Relaxed surfaces of Ba4Pd3 (I-43d)

Miller indices refer to the conventional cell with roughly a = 9.9 Å. A slab's termination, or an adsorbate's site, needn't be the most stable one. Unless it was free, the lattice is the bulk crystal's, which may come from another functional.

A (211) slab (24 Ba and 18 Pd atoms), relaxed in r2SCAN with the first 18 atoms held:
42
Lattice="8.5009 0 0 0 13.8819 0 0 0 27.2912" pbc="T T F"
Ba 3.903 0 11.377
Ba 8.154 6.941 11.377
Ba 5.32 9.561 11.907
Ba 1.07 11.262 11.907
Ba 2.458 3.47 12.398
Ba 6.709 3.47 12.398
Pd 0.708 0.868 12.899
Pd 4.959 6.073 12.899
Ba 2.486 7.791 13.911
Pd 7.792 9.544 13.901
Pd 3.542 11.279 13.901
Ba 6.737 13.032 13.911
Pd 4.959 1.735 14.402
Pd 0.708 5.206 14.402
Ba 2.486 0 15.384
Ba 6.737 6.941 15.384
Ba 8.154 2.62 15.915
Ba 3.903 4.321 15.915
Ba 2.844 2.056 8.014
Ba 7.095 4.885 8.014
Ba 8.404 10.059 8.425
Ba 4.154 10.764 8.425
Pd 6.19 7.93 9.114
Pd 1.939 12.893 9.114
Ba 7.871 0.768 9.79
Ba 3.62 6.173 9.79
Pd 4.978 2.941 9.867
Pd 0.727 4 9.867
Pd 2.239 8.894 10.378
Pd 6.489 11.929 10.378
Ba 1.123 10.293 16.76
Ba 5.373 10.53 16.76
Pd 3.515 7.603 16.89
Pd 7.765 13.22 16.89
Pd 2.239 2.512 17.751
Pd 6.489 4.429 17.751
Ba 5.172 1.145 18.082
Ba 0.922 5.796 18.082
Pd 7.488 8.331 18.064
Pd 3.237 12.492 18.064
Ba 0.98 0.188 19.233
Ba 5.23 6.753 19.233

A (211) slab with O added as an adsorbate (24 Ba, 1 O and 18 Pd atoms), relaxed in r2SCAN with the first 22 atoms held:
43
Lattice="8.5009 0 0 0 13.8819 0 0 0 27.2912" pbc="T T F"
Ba 0.98 0.188 6.809
Ba 5.23 6.753 6.809
Ba 5.172 1.145 7.96
Ba 0.922 5.796 7.96
Pd 7.488 8.331 7.977
Pd 3.237 12.492 7.977
Pd 2.239 2.512 8.291
Pd 6.489 4.429 8.291
Pd 3.515 7.603 9.151
Pd 7.765 13.22 9.151
Ba 1.123 10.293 9.281
Ba 5.373 10.53 9.281
Ba 8.154 2.62 10.127
Ba 3.903 4.321 10.127
Ba 2.486 0 10.657
Ba 6.737 6.941 10.657
Pd 4.959 1.735 11.639
Pd 0.708 5.206 11.639
Ba 2.486 7.791 12.13
Pd 7.792 9.544 12.14
Pd 3.542 11.279 12.14
Ba 6.737 13.032 12.13
Pd 0.977 0.867 13.511
Ba 2.586 3.602 13.637
Ba 6.857 3.146 13.98
Ba 5.175 9.502 14.126
Ba 0.861 11.331 14.088
Ba 4.024 13.736 14.405
Pd 5.018 5.902 14.458
Ba 8.098 6.956 14.465
Pd 7.462 0.12 15.101
Pd 1.959 9.029 15.705
Pd 6.376 11.743 15.915
Pd 0.649 4.347 16.019
Pd 4.484 3.531 16.154
Pd 5.793 7.609 16.564
Ba 1.472 1.254 16.918
Ba 2.951 6.312 16.901
O 3.417 13.524 16.926
Ba 3.661 11.128 17.535
Ba 5.548 0.719 17.623
Ba 7.843 9.721 17.648
Ba 6.737 4.983 17.74

A (211) slab with O added as an adsorbate (24 Ba, 1 O and 18 Pd atoms), relaxed in r2SCAN with the first 22 atoms held:
43
Lattice="8.5009 0 0 0 13.8819 0 0 0 27.2912" pbc="T T F"
Ba 0.98 0.188 6.809
Ba 5.23 6.753 6.809
Ba 5.172 1.145 7.96
Ba 0.922 5.796 7.96
Pd 7.488 8.331 7.977
Pd 3.237 12.492 7.977
Pd 2.239 2.512 8.291
Pd 6.489 4.429 8.291
Pd 3.515 7.603 9.151
Pd 7.765 13.22 9.151
Ba 1.123 10.293 9.281
Ba 5.373 10.53 9.281
Ba 8.154 2.62 10.127
Ba 3.903 4.321 10.127
Ba 2.486 0 10.657
Ba 6.737 6.941 10.657
Pd 4.959 1.735 11.639
Pd 0.708 5.206 11.639
Ba 2.486 7.791 12.13
Pd 7.792 9.544 12.14
Pd 3.542 11.279 12.14
Ba 6.737 13.032 12.13
Pd 0.697 0.828 13.347
Pd 4.944 6.053 13.253
Ba 2.567 3.443 13.591
Ba 6.805 3.467 13.691
Ba 5.297 9.47 13.988
Ba 1.045 11.326 14.01
Ba 8.192 7.014 14.733
Ba 3.912 13.829 14.694
Pd 2.264 8.934 15.59
Pd 6.442 11.778 15.627
Pd 0.934 4.395 15.911
Pd 4.868 2.895 16.075
Ba 3.725 6.179 16.277
Ba 7.708 0.666 16.5
Pd 1.886 12.715 16.83
Pd 6.144 8.209 16.855
Ba 8.438 10.105 17.575
Ba 4.164 10.677 17.55
Ba 2.345 2.001 18.092
Ba 7.292 4.228 18.107
O -0.001 2.228 18.268

A (211) slab (24 Ba and 18 Pd atoms), relaxed in r2SCAN with the first 22 atoms held:
42
Lattice="8.5009 0 0 0 13.8819 0 0 0 27.2912" pbc="T T F"
Ba 0.98 0.188 6.809
Ba 5.23 6.753 6.809
Ba 5.172 1.145 7.96
Ba 0.922 5.796 7.96
Pd 7.488 8.331 7.977
Pd 3.237 12.492 7.977
Pd 2.239 2.512 8.291
Pd 6.489 4.429 8.291
Pd 3.515 7.603 9.151
Pd 7.765 13.22 9.151
Ba 1.123 10.293 9.281
Ba 5.373 10.53 9.281
Ba 8.154 2.62 10.127
Ba 3.903 4.321 10.127
Ba 2.486 0 10.657
Ba 6.737 6.941 10.657
Pd 4.959 1.735 11.639
Pd 0.708 5.206 11.639
Ba 2.486 7.791 12.13
Pd 7.792 9.544 12.14
Pd 3.542 11.279 12.14
Ba 6.737 13.032 12.13
Pd 0.679 0.864 13.294
Pd 4.928 6.079 13.294
Ba 2.532 3.437 13.651
Ba 6.783 3.508 13.652
Ba 5.302 9.475 14.014
Ba 1.052 11.353 14.013
Ba 8.198 7.013 14.658
Ba 3.949 13.817 14.659
Pd 2.251 8.953 15.584
Pd 6.501 11.877 15.583
Pd 4.994 2.95 16.156
Pd 0.741 4.005 16.156
Ba 7.838 0.747 16.299
Ba 3.588 6.202 16.297
Pd 6.203 7.957 16.883
Pd 1.955 12.876 16.882
Ba 8.436 10.102 17.545
Ba 4.186 10.731 17.546
Ba 2.859 2.038 17.993
Ba 7.111 4.913 17.994

A (211) slab with O2H added as an adsorbate (24 Ba, 1 H, 2 O and 18 Pd atoms), relaxed in r2SCAN with the first 22 atoms held:
45
Lattice="8.5009 0 0 0 13.8819 0 0 0 27.2912" pbc="T T F"
Ba 0.98 0.188 6.809
Ba 5.23 6.753 6.809
Ba 5.172 1.145 7.96
Ba 0.922 5.796 7.96
Pd 7.488 8.331 7.977
Pd 3.237 12.492 7.977
Pd 2.239 2.512 8.291
Pd 6.489 4.429 8.291
Pd 3.515 7.603 9.151
Pd 7.765 13.22 9.151
Ba 1.123 10.293 9.281
Ba 5.373 10.53 9.281
Ba 8.154 2.62 10.127
Ba 3.903 4.321 10.127
Ba 2.486 0 10.657
Ba 6.737 6.941 10.657
Pd 4.959 1.735 11.639
Pd 0.708 5.206 11.639
Ba 2.486 7.791 12.13
Pd 7.792 9.544 12.14
Pd 3.542 11.279 12.14
Ba 6.737 13.032 12.13
Pd 0.893 0.85 13.507
Ba 2.578 3.54 13.608
Pd 4.934 6.149 13.813
Ba 6.752 3.182 14.03
Ba 5.191 9.453 14.09
Ba 0.839 11.325 14.195
Ba 8.191 6.843 14.413
Ba 4.026 13.768 14.385
Pd 7.33 0.107 15.069
Pd 2.017 8.783 15.488
Pd 6.223 11.712 15.868
Pd 0.685 4.18 16.013
Pd 4.387 3.225 16.312
Pd 5.864 7.204 16.267
Ba 3.062 6.138 16.74
H 8.462 12.278 16.846
Ba 1.366 0.985 16.93
O 3.452 13.522 16.874
O 0.804 11.858 17.129
Ba 3.243 11.138 17.469
Ba 7.783 9.693 17.567
Ba 5.505 0.607 17.709
Ba 6.835 4.818 17.807

A (211) slab with O2H added as an adsorbate (24 Ba, 1 H, 2 O and 18 Pd atoms), relaxed in r2SCAN with the first 22 atoms held:
45
Lattice="8.5009 0 0 0 13.8819 0 0 0 27.2912" pbc="T T F"
Ba 0.98 0.188 6.809
Ba 5.23 6.753 6.809
Ba 5.172 1.145 7.96
Ba 0.922 5.796 7.96
Pd 7.488 8.331 7.977
Pd 3.237 12.492 7.977
Pd 2.239 2.512 8.291
Pd 6.489 4.429 8.291
Pd 3.515 7.603 9.151
Pd 7.765 13.22 9.151
Ba 1.123 10.293 9.281
Ba 5.373 10.53 9.281
Ba 8.154 2.62 10.127
Ba 3.903 4.321 10.127
Ba 2.486 0 10.657
Ba 6.737 6.941 10.657
Pd 4.959 1.735 11.639
Pd 0.708 5.206 11.639
Ba 2.486 7.791 12.13
Pd 7.792 9.544 12.14
Pd 3.542 11.279 12.14
Ba 6.737 13.032 12.13
Pd 0.686 0.858 13.282
Ba 2.526 3.448 13.657
Ba 6.715 3.561 13.652
Pd 5.02 6.231 13.765
Ba 5.255 9.484 13.998
Ba 1.024 11.327 14.038
Ba 8.306 6.98 14.503
Ba 3.871 13.83 14.623
Pd 6.458 11.936 15.439
Pd 2.207 8.876 15.541
Pd 4.858 2.874 16.102
Ba 7.779 0.752 16.22
Pd 0.721 3.901 16.153
Pd 6 7.341 16.283
Ba 3.223 6.129 16.564
Pd 1.822 12.97 16.883
Ba 8.12 10.045 17.566
Ba 4.093 10.75 17.649
Ba 6.929 4.815 17.819
Ba 2.75 1.941 18.004
H 5.605 8.273 18.363
O 6.09 10.052 19.032
O 5.264 8.838 19.133

A (211) slab (16 Ba and 12 Pd atoms), relaxed in RPBE with the first 10 atoms held:
28
Lattice="8.7358 0 0 0 14.2655 0 0 0 23.4497" pbc="T T F"
Pd 2.184 8.916 10.45
Pd 6.552 12.482 10.45
Ba 4.021 0 11.432
Ba 8.389 7.133 11.432
Ba 5.477 9.849 12.018
Ba 1.109 11.549 12.018
Ba 2.497 3.566 12.509
Ba 6.865 3.566 12.509
Pd 0.728 0.892 13.024
Pd 5.096 6.241 13.024
Ba 2.899 2.146 8.03
Ba 7.267 4.987 8.03
Ba 8.469 10.399 8.485
Ba 4.101 11 8.485
Pd 6.262 8.205 9.069
Pd 1.894 13.193 9.069
Ba 8.094 0.781 9.837
Pd 5.089 3.14 9.84
Pd 0.721 3.993 9.84
Ba 3.726 6.352 9.837
Pd 8.141 9.556 13.853
Pd 3.773 11.842 13.853
Pd 4.835 1.515 14.08
Pd 0.468 5.618 14.08
Ba 2.407 8.149 14.161
Ba 6.775 13.249 14.161
Ba 2.513 0 15.315
Ba 6.881 7.133 15.315

A (211) slab (16 Ba and 12 Pd atoms), relaxed in RPBE with the first 16 atoms held:
28
Lattice="8.7358 0 0 0 14.2655 0 0 0 23.4497" pbc="T T F"
Ba 2.513 0 6.885
Ba 6.881 7.133 6.885
Ba 2.407 8.149 8.039
Ba 6.775 13.249 8.039
Pd 4.835 1.515 8.12
Pd 0.468 5.618 8.12
Pd 8.141 9.556 8.347
Pd 3.773 11.842 8.347
Pd 0.728 0.892 9.176
Pd 5.096 6.241 9.176
Ba 2.497 3.566 9.691
Ba 6.865 3.566 9.691
Ba 5.477 9.849 10.182
Ba 1.109 11.549 10.182
Ba 4.021 0 10.768
Ba 8.389 7.133 10.768
Pd 2.3 9.13 11.713
Pd 6.668 12.269 11.713
Ba 8.1 0.724 12.353
Pd 5.073 3.132 12.353
Pd 0.705 4 12.353
Ba 3.732 6.408 12.353
Pd 6.309 8.167 13.152
Pd 1.941 13.231 13.152
Ba 8.571 10.349 13.731
Ba 4.203 11.049 13.731
Ba 2.877 2.161 14.164
Ba 7.245 4.971 14.164

A (211) slab with H added as an adsorbate (16 Ba, 1 H and 12 Pd atoms), relaxed in RPBE with the first 16 atoms held:
29
Lattice="8.7358 0 0 0 14.2655 0 0 0 23.4497" pbc="T T F"
Ba 2.513 0 6.885
Ba 6.881 7.133 6.885
Ba 2.407 8.149 8.039
Ba 6.775 13.249 8.039
Pd 4.835 1.515 8.12
Pd 0.468 5.618 8.12
Pd 8.141 9.556 8.347
Pd 3.773 11.842 8.347
Pd 0.728 0.892 9.176
Pd 5.096 6.241 9.176
Ba 2.497 3.566 9.691
Ba 6.865 3.566 9.691
Ba 5.477 9.849 10.182
Ba 1.109 11.549 10.182
Ba 4.021 0 10.768
Ba 8.389 7.133 10.768
Pd 2.322 9.149 11.718
Pd 6.675 12.271 11.717
Pd 5.092 3.117 12.332
Ba 8.115 0.741 12.351
Ba 3.723 6.396 12.391
Pd 0.857 4.165 12.514
Pd 1.93 13.194 13.135
Pd 6.331 8.179 13.17
Ba 8.577 10.377 13.73
Ba 4.214 11.057 13.737
H 1.761 4.833 13.841
Ba 2.902 2.271 14.175
Ba 7.307 4.989 14.167

A (100) slab (16 Ba and 12 Pd atoms), relaxed in RPBE with the first 12 atoms held:
28
Lattice="10.0873 0 0 0 10.0873 0 0 0 25.8873" pbc="T T F"
Ba 5.645 5.645 11.023
Ba 4.442 9.486 11.023
Pd 5.044 2.522 11.683
Ba 8.167 1.921 12.342
Ba 1.921 3.123 12.342
Pd 1.261 0 12.944
Pd 8.826 5.044 12.944
Ba 1.921 6.964 13.545
Ba 8.167 8.167 13.545
Pd 5.044 7.565 14.205
Ba 4.442 0.601 14.864
Ba 5.645 4.442 14.864
Ba 2.404 4.191 8.139
Ba 6.761 1.829 8.609
Pd 3.539 1.922 9.485
Pd 9.761 2.969 9.529
Ba 0.719 10.038 9.645
Ba 9.451 6.077 10.036
Pd 2.465 6.637 10.273
Pd 7.653 9.147 10.307
Pd 7.622 1.593 15.615
Pd 2.435 4.104 15.58
Ba 0.637 1.034 15.851
Ba 9.369 4.995 16.242
Pd 6.548 6.965 16.402
Pd 0.326 8.013 16.359
Ba 3.326 6.873 17.278
Ba 7.683 9.235 17.748

A (100) slab with H added as an adsorbate (16 Ba, 1 H and 12 Pd atoms), relaxed in RPBE with the first 18 atoms held:
29
Lattice="10.0873 0 0 0 10.0873 0 0 0 25.8873" pbc="T T F"
Ba 2.404 4.191 6.889
Ba 6.761 1.829 7.359
Pd 3.539 1.922 8.235
Pd 9.761 2.969 8.279
Ba 0.719 10.038 8.395
Ba 9.451 6.077 8.786
Pd 2.465 6.637 9.023
Pd 7.653 9.147 9.057
Ba 5.645 5.645 9.773
Ba 4.442 9.486 9.773
Pd 5.044 2.522 10.433
Ba 8.167 1.921 11.092
Ba 1.921 3.123 11.092
Pd 1.261 0 11.694
Pd 8.826 5.044 11.694
Ba 1.921 6.964 12.295
Ba 8.167 8.167 12.295
Pd 5.044 7.565 12.955
Ba 5.554 4.231 13.549
Ba 4.651 0.37 13.676
Pd 7.694 1.411 14.344
Pd 2.401 4.067 14.327
Ba 0.726 0.954 14.609
Ba 9.302 4.932 14.949
Pd 0.37 7.931 15.111
Pd 6.332 6.751 15.182
Ba 3.29 6.69 16.088
H 7.106 6.009 16.475
Ba 7.748 8.95 16.512
